Relaxed structures: Hg0.25Mg0.75S0.875Te0.125/GaAs0.125P0.375Sb0.5 on InP(110)

Each layer is strained to the substrate's lattice, and an alloy is one quasirandom cell.

Bulk GaAs0.125P0.375Sb0.5, strained in its (110) plane (2 As, 16 Ga, 6 P and 8 Sb atoms), relaxed in r2SCAN+rVV10:
32
Lattice="8.3226 0 0 0 11.77 0 0 0 8.1382" pbc="T T T"
Ga 8.182 0.082 0.97
Sb 6.291 4.391 1.036
Ga 4.148 5.884 1
Sb 2.057 10.348 1.036
Sb 2.013 4.372 1.052
P 6.299 10.365 1.054
Ga 4.336 11.725 1.129
Ga 8.314 6.063 1.197
As 4.218 1.396 3.107
As 8.283 1.401 3.082
Ga 2.086 2.703 3.061
Sb 4.188 7.422 3.1
P 8.261 7.455 3.126
Ga 6.371 8.967 3.07
Ga 6.259 2.86 3.186
Ga 1.916 8.826 3.207
P 6.315 4.357 5.043
Ga 8.174 5.892 4.95
P 2.031 10.358 5.04
Ga 4.163 11.598 4.999
Sb 2.046 4.371 5.06
Ga 4.346 5.714 5.083
P 6.277 10.361 5.063
Ga 8.304 11.728 5.11
Ga 2.082 8.949 6.939
Ga 6.403 2.93 6.963
Sb 4.193 1.427 7.092
P 8.258 1.396 7.07
Ga 1.889 2.775 7.119
Sb 4.216 7.436 7.056
Sb 8.281 7.441 7.09
Ga 6.254 9.097 7.122

A superlattice of the two layers (4 As, 32 Ga, 8 Hg, 24 Mg, 12 P, 28 S, 16 Sb and 4 Te atoms), relaxed in r2SCAN:
128
Lattice="8.3226 0 0 0 11.77 0 0 0 32.4371" pbc="T T T"
Hg 8.318 0.203 0.774
S 6.264 4.095 0.901
Hg 0.01 5.739 0.856
S 2.094 10.264 0.93
Hg 4.124 5.786 0.964
S 6.206 10.262 1.002
S 2.061 4.079 1.084
Mg 4.147 11.6 1.137
Mg 6.241 2.5 2.796
Mg 2.217 8.872 2.99
S 4.124 1.244 3.124
S 0.029 1.284 3.139
Mg 2.073 2.691 3.132
S 4.116 7.364 3.147
Mg 6.077 8.814 3.052
Te 0.019 7.302 3.168
Te 6.2 4.332 4.844
S 2.125 4.207 5.116
Mg 3.945 5.885 5.083
S 2.101 10.191 5.065
S 6.211 10.198 5.099
Mg 0 11.514 5.056
Mg 4.15 11.57 5.127
Mg 0.197 5.686 5.353
Hg 6.213 2.58 6.935
S 0.098 1.228 7.016
Mg 2.076 8.686 7.047
S 4.047 1.193 7.116
Mg 2.101 2.693 7.067
S 0.021 7.308 7.145
S 4.132 7.305 7.062
Mg 6.239 8.647 7.053
S 2.201 10.119 9.031
S 2.113 4.092 9.073
S 6.219 4.104 9.059
Hg 4.179 5.681 9.089
S 6.148 10.108 9.074
Hg 0.021 11.497 9.112
Mg 4.159 11.576 9.097
Hg 8.311 5.594 9.18
Mg 6.246 2.5 10.896
S 4.14 1.222 11.114
Mg 2.109 2.696 11.083
Mg 6.082 8.803 11.148
Mg 2.281 8.856 11.078
S 0.048 1.281 11.189
S 4.149 7.301 11.163
Te 0.056 7.311 11.326
Te 6.229 4.251 12.973
S 2.141 4.163 13.087
Mg 3.997 5.806 13.101
S 2.125 10.249 13.093
Mg 8.318 11.552 13.149
S 6.223 10.217 13.167
Mg 4.193 11.619 13.176
Mg 0.199 5.608 13.493
Mg 2.086 2.611 15.013
Mg 2.073 8.714 15.007
S 4.152 7.343 15.063
S 0.038 1.21 15.179
S 4.143 1.222 15.227
Mg 6.224 8.812 15.203
S 8.305 7.361 15.264
Hg 6.256 2.838 15.372
Sb 1.994 4.52 17.045
Ga 4.067 6.089 17.087
Ga 8.209 0.044 17.248
Sb 2.066 10.357 17.225
P 6.273 10.428 17.231
Ga 4.293 0.007 17.267
Sb 6.231 4.651 17.355
Ga 0.021 6.216 17.354
Ga 2.078 2.915 19.142
As 4.201 1.57 19.176
As 8.281 1.577 19.215
Sb 4.177 7.602 19.224
P 8.258 7.635 19.269
Ga 6.354 9.155 19.262
Ga 6.242 3.024 19.407
Ga 1.917 8.998 19.441
Ga 4.156 0.023 21.111
Ga 8.167 6.046 21.075
Sb 2.038 4.525 21.195
Ga 4.342 5.862 21.193
P 2.03 10.544 21.243
P 6.272 10.549 21.236
Ga 8.306 0.147 21.26
P 6.312 4.512 21.258
Ga 2.081 9.124 23.128
Sb 4.189 1.602 23.221
P 8.26 1.572 23.228
Ga 6.402 3.099 23.172
Sb 4.213 7.602 23.17
Sb 8.278 7.613 23.204
Ga 1.889 2.949 23.278
Ga 6.249 9.272 23.276
Ga 8.186 0.252 25.248
Ga 4.149 6.058 25.266
P 6.298 10.541 25.341
Ga 4.334 0.132 25.395
Sb 2.018 4.54 25.367
Sb 6.291 4.565 25.37
Ga 8.319 6.234 25.439
Sb 2.058 10.519 25.367
Ga 6.376 9.144 27.35
As 4.218 1.563 27.38
As 8.28 1.573 27.35
Ga 2.086 2.877 27.403
Sb 4.193 7.603 27.369
P 8.265 7.631 27.354
Ga 6.252 3.032 27.521
Ga 1.918 8.995 27.535
Ga 8.181 6.077 29.158
Ga 4.164 0.014 29.283
Ga 4.34 5.886 29.338
Ga 0 0.129 29.361
P 6.316 4.544 29.381
Sb 2.046 4.562 29.413
P 2.042 10.516 29.393
P 6.282 10.527 29.356
P 8.319 1.651 31.224
Ga 6.351 3.048 31.264
Sb 8.297 7.564 31.297
Ga 2.083 9.102 31.311
Ga 6.243 9.157 31.349
Sb 4.209 1.518 31.404
Sb 4.194 7.547 31.356
Ga 2.005 2.941 31.471
